Relaxed surfaces of AsNaSc2S2 (R3m)

Miller indices refer to the conventional cell with roughly a = 3.8 Å, c = 29.9 Å. A slab's termination, or an adsorbate's site, needn't be the most stable one. Unless it was free, the lattice is the bulk crystal's, which may come from another functional.

A (0001) slab (4 As, 4 Na, 8 S and 8 Sc atoms), relaxed in r2SCAN with the first 14 atoms held:
24
Lattice="3.7898 0 0 0 6.5642 0 0 0 34.8033" pbc="T T F"
As 0 2.188 12.5
As 1.895 5.47 12.5
Sc 1.895 1.094 14.132
Sc 0 4.376 14.132
S 0 0 15.531
S 1.895 3.282 15.531
Na 0 2.188 17.402
Na 1.895 5.47 17.402
S 0 0 19.408
S 1.895 3.282 19.408
Sc 0 2.188 20.812
Sc 1.895 5.47 20.812
As 1.895 1.094 22.452
As 0 4.376 22.452
Na 0 0.017 7.888
S 1.895 1.076 9.45
S 0 4.403 9.459
Sc 1.895 3.302 10.784
Sc 0 6.552 10.943
Sc 1.895 3.31 24.091
Sc 0 6.54 24.084
S 0 2.202 25.492
S 1.895 5.458 25.467
Na 1.895 1.08 26.917

A (11-20) slab (6 As, 6 Na, 12 S and 12 Sc atoms), relaxed in r2SCAN:
36
Lattice="6.5642 0 0 2.1881 9.9516 0 0 0 24.3746" pbc="T T F"
As 0.033 0.014 7.327
S 4.127 2.924 7.379
S 4.698 7.038 7.406
Na 6.183 4.782 7.483
Sc 2.119 1.589 7.759
Sc 6.702 8.371 7.788
Sc 5.415 1.66 9.185
Na 3.278 4.896 9.164
Sc 3.392 8.301 9.191
As 3.303 0.017 9.439
S 1.005 3.086 9.352
S 7.787 6.888 9.394
As 0.023 0.025 11.213
S 4.343 3.067 11.202
S 4.451 6.915 11.21
Na 6.55 4.926 11.303
Sc 2.163 1.674 11.361
Sc 6.634 8.317 11.367
Sc 5.445 1.674 13.014
Sc 3.352 8.317 13.008
Na 3.268 4.926 13.071
As 3.305 0.025 13.162
S 1.061 3.067 13.172
S 7.733 6.915 13.165
As 0.021 0.017 14.935
S 4.287 3.086 15.023
S 4.505 6.888 14.981
Sc 2.133 1.66 15.189
Na 6.56 4.896 15.211
Sc 6.674 8.301 15.184
Sc 5.401 1.589 16.615
Sc 3.42 8.371 16.587
Na 2.9 4.782 16.892
As 3.315 0.014 17.048
S 0.845 2.924 16.995
S 7.98 7.038 16.968

A (0001) slab (2 As, 2 Na, 4 S and 4 Sc atoms), relaxed in r2SCAN with the first 6 atoms held:
12
Lattice="3.7898 0 0 -1.8949 3.2821 0 0 0 32.7974" pbc="T T F"
Sc 0 0 12.126
S 0 2.188 13.525
Na 1.895 1.094 15.396
S 0 2.188 17.402
Sc 1.895 1.094 18.807
As 0 0 20.446
S 0 0 7.453
Sc 0 2.188 8.636
As 1.895 1.094 10.474
Sc 0 2.188 22.032
S 1.895 1.094 23.506
Na 0 0 25.136

A (10-17) slab (5 As, 5 Na, 10 S and 10 Sc atoms), relaxed in r2SCAN with the first 6 atoms held:
30
Lattice="3.7898 0 0 -1.8949 12.5572 0 0 0 25.8252" pbc="T T F"
Na 0 7.894 12.652
Sc 0 3.968 12.912
S 1.895 5.744 12.926
As 1.895 2.008 13.04
Sc 0 0.041 13.173
S 0 10.818 13.163
Na 0 3.896 7.552
S 1.895 1.709 7.675
As 0 10.534 7.727
S 0 6.849 7.934
Sc 1.895 12.45 7.869
Sc 1.895 8.557 8.102
Na 1.895 5.906 10.037
Sc 1.895 1.984 10.305
S 0 3.738 10.317
As 0 0.009 10.458
S 1.895 8.829 10.6
Sc 0 10.601 10.57
Na 1.895 9.925 15.357
Sc 1.895 5.968 15.537
S 0 7.742 15.484
As 0 4.001 15.592
S 0 0.249 15.763
Sc 1.895 2.008 15.816
Sc 0 7.993 17.985
Na 0 11.841 18.009
Sc 0 4.076 18.197
S 1.895 9.681 18.204
S 1.895 2.332 18.341
As 1.895 6.027 18.33

A (10-14) slab (5 As, 5 Na, 10 S and 10 Sc atoms), relaxed in r2SCAN with the first 10 atoms held:
30
Lattice="3.7898 0 0 0 10.8713 0 0 0 28.7267" pbc="T T F"
S 1.895 2.341 12.015
Na 0 4.494 12.263
S 0 7.211 13.459
Sc 1.895 8.937 13.895
As 0 0.007 14.236
Sc 1.895 1.941 14.581
S 0 3.662 15.019
Na 1.895 5.815 15.268
S 1.895 8.532 16.463
Sc 0 10.258 16.899
S 0 4.727 7.494
Sc 1.895 6.221 8.063
As 0 8.236 8.167
Na 1.895 2.948 8.535
Sc 1.895 10.003 8.723
S 0 0.901 8.965
S 1.895 5.918 10.573
Sc 0 7.612 10.868
As 1.895 9.575 11.304
Sc 0 0.67 11.498
As 1.895 1.345 17.237
Sc 0 3.27 17.553
S 1.895 4.995 17.964
Na 0 7.125 18.222
S 0 9.973 19.617
Sc 1.895 0.905 19.767
As 0 2.702 20.373
Sc 1.895 4.661 20.435
Na 1.895 8.264 20.949
S 0 6.258 21.009

A (1 0 -1 10) slab (5 As, 5 Na, 10 S and 10 Sc atoms), relaxed in r2SCAN with the first 12 atoms held:
30
Lattice="3.7898 0 0 0 14.7894 0 0 0 25.931" pbc="T T F"
As 0 0.005 11.076
Sc 1.895 12.882 11.552
Na 0 8.159 11.867
S 0 11.127 11.855
S 1.895 6.091 12.515
Sc 0 4.34 12.814
As 1.895 2.433 13.284
Sc 0 0.521 13.761
Na 1.895 10.587 14.075
S 1.895 13.555 14.064
S 0 8.519 14.723
Sc 1.895 6.768 15.022
Na 0 2.77 7.629
S 1.895 1.009 7.995
Sc 0 14.092 8.579
As 1.895 12.226 8.739
Sc 0 10.39 9.471
S 1.895 8.677 9.565
Na 1.895 5.882 9.854
S 0 3.72 10.143
Sc 1.895 1.926 10.643
As 0 4.819 15.411
Sc 1.895 2.862 16.125
S 0 1.147 16.201
Na 0 12.998 16.495
S 1.895 10.938 16.976
Sc 0 9.239 17.112
As 1.895 7.37 17.743
Sc 0 5.421 17.972
S 1.895 3.797 18.425
